Relaxed crystal structures

YMn4Fe4Ga4 (I4/mmm), relaxed in PBE:
{"group": "I4/mmm", "cell": {"a": 8.485, "c": 5.058}, "sites": [["Y", "2a", 0, 0, 0], ["Fe", "8f", 0.25, 0.25, 0.25], ["Ga", "8i", 0.3426, 0, 0], ["Mn", "8j", 0.2824, 0.5, 0]]}
